Relaxed structures: Pm-3m BaMoO3(100) on P4mm PbTiO3(100)

1 cell of BaMoO3(100) on 1 of PbTiO3(100), with [001] along [010]; the film is strained by +2.6% and −3.3% in the plane and +0.5% along its normal. The learned potential PET-MAD placed the film on the substrate, for up to three pairs of terminations. DFT then relaxed up to 6 Å on each side of the interface, with the rest of the substrate held and the rest of the film rigid, and the same atoms of each slab alone.

The interface (3 Ba, 3 Mo, 24 O, 5 Pb and 5 Ti atoms), relaxed in r2SCAN+rVV10:
40
Lattice="3.8953 0 0 0 4.1329 0 0 0 43.2" pbc="T T F"
O 1.945 2.581 6.804
Pb 0.01 3.959 6.816
O 1.941 0.439 8.665
Ti 1.952 2.214 8.652
O 3.893 2.579 8.684
O 1.944 2.558 10.656
Pb 0.008 4.118 10.68
O 1.948 0.443 12.59
Ti 1.948 2.231 12.59
O 0 2.542 12.59
Pb 0 0.016 14.538
O 1.948 2.542 14.538
O 1.948 0.443 16.485
Ti 1.948 2.231 16.485
O 0 2.542 16.485
Pb 0 0.016 18.433
O 1.948 2.542 18.433
O 1.948 0.452 20.381
Ti 1.947 2.229 20.379
O 0 2.549 20.376
Pb 3.894 0.01 22.309
O 1.948 2.549 22.32
O 1.948 0.449 24.289
Ti 1.947 2.268 24.279
O 0 2.506 24.278
Ba 0 0.31 26.227
O 1.948 2.408 26.258
O 1.948 0.335 28.305
O 0 2.403 28.313
Mo 1.948 2.403 28.298
Ba 0 0.334 30.313
O 1.948 2.399 30.361
O 1.949 0.332 32.339
O 0 2.4 32.34
Mo 1.948 2.4 32.326
Ba 3.893 0.334 34.426
O 1.949 2.396 34.365
Mo 1.948 2.409 36.301
O 1.948 0.323 36.364
O 0 2.399 36.413

The strained slab of Pm-3m BaMoO3(100) alone (3 Ba, 3 Mo and 9 O atoms), relaxed in r2SCAN+rVV10:
15
Lattice="3.8953 0 0 0 4.1329 0 0 0 24" pbc="T T F"
O 1.949 2.404 6.9
Ba 0.002 0.338 6.986
O 1.949 0.338 8.922
O 0.002 2.405 8.941
Mo 1.949 2.405 8.933
Ba 0.001 0.338 10.987
O 1.949 2.405 11.009
O 1.95 0.338 12.994
O 0.001 2.405 12.995
Mo 1.949 2.406 12.981
O 1.95 2.402 15.02
Ba 3.894 0.34 15.081
O 1.949 0.329 17.019
Mo 1.949 2.415 16.956
O 0.001 2.405 17.068

The interface (3 Ba, 3 Mo, 24 O, 5 Pb and 5 Ti atoms), relaxed in r2SCAN+rVV10:
40
Lattice="3.8953 0 0 0 4.1329 0 0 0 43.2" pbc="T T F"
O 1.945 2.581 6.777
Pb 0.01 3.959 6.788
O 1.941 0.439 8.638
Ti 1.952 2.214 8.624
O 3.893 2.579 8.656
O 1.944 2.558 10.629
Pb 0.008 4.118 10.653
O 1.948 0.443 12.563
Ti 1.948 2.231 12.563
O 0 2.542 12.563
Pb 0 0.016 14.51
O 1.948 2.542 14.51
O 1.948 0.443 16.458
Ti 1.948 2.231 16.458
O 0 2.542 16.458
Pb 0 0.016 18.406
O 1.948 2.542 18.406
Ti 1.935 2.229 20.347
O 0.003 2.549 20.349
O 1.953 0.45 20.365
Pb 3.827 0.047 22.321
O 1.977 2.514 22.287
Ti 1.828 2.347 24.214
O 0.033 2.421 24.166
O 1.972 0.338 24.263
Mo 1.99 0.335 26.304
O 1.987 2.394 26.298
O 0.041 0.332 26.371
Ba 0.042 2.393 28.252
O 1.991 0.324 28.363
Mo 1.989 0.326 30.349
O 1.989 2.392 30.349
O 0.042 0.325 30.365
O 1.99 0.327 32.352
Ba 0.039 2.389 32.352
O 0.042 0.324 34.399
Mo 1.99 0.324 34.394
O 1.991 2.39 34.425
Ba 0.044 2.389 36.339
O 1.99 0.323 36.41

The strained slab of Pm-3m BaMoO3(100) alone (3 Ba, 3 Mo and 9 O atoms), relaxed in r2SCAN+rVV10:
15
Lattice="3.8953 0 0 0 4.1329 0 0 0 24" pbc="T T F"
O 0.016 0.559 6.968
O 1.963 2.628 6.987
Mo 1.963 0.559 7.051
Ba 0.015 2.628 8.916
O 1.964 0.562 9.006
O 0.016 0.562 11.009
Mo 1.964 0.562 11.025
O 1.964 2.629 11.012
O 1.965 0.565 13.01
Ba 0.014 2.627 13.009
O 0.017 0.561 15.057
Mo 1.965 0.561 15.051
O 1.966 2.627 15.083
Ba 0.019 2.627 16.997
O 1.964 0.56 17.068

The interface (3 Ba, 3 Mo, 24 O, 5 Pb and 5 Ti atoms), relaxed in r2SCAN+rVV10:
40
Lattice="3.8953 0 0 0 4.1329 0 0 0 43.2" pbc="T T F"
O 0.003 2.51 6.757
O 1.948 0.468 6.867
Ti 1.946 2.236 6.946
Pb 0 0.076 8.61
O 1.948 2.512 8.755
O 1.946 0.462 10.721
Ti 1.941 2.227 10.741
O 0.001 2.549 10.718
Pb 0 0.016 12.654
O 1.948 2.542 12.654
O 1.948 0.443 14.602
Ti 1.948 2.231 14.602
O 0 2.542 14.602
Pb 0 0.016 16.55
O 1.948 2.542 16.55
O 1.948 0.443 18.497
Ti 1.948 2.231 18.497
O 0 2.542 18.497
Pb 0 0 20.405
O 1.948 2.551 20.434
O 1.947 0.449 22.441
Ti 1.948 2.266 22.417
O 0 2.568 22.395
Pb 0.003 0.112 24.222
O 1.947 2.498 24.323
O 1.948 0.354 26.352
O 0 2.427 26.364
Mo 1.948 2.417 26.355
Ba 0 0.35 28.335
O 1.948 2.408 28.413
O 1.948 0.347 30.407
O 0 2.414 30.407
Mo 1.948 2.413 30.405
Ba 3.893 0.345 32.401
O 1.949 2.415 32.401
O 0.001 2.412 34.448
Mo 1.949 2.412 34.443
O 1.95 0.345 34.474
Ba 0.003 0.345 36.389
O 1.949 2.411 36.46
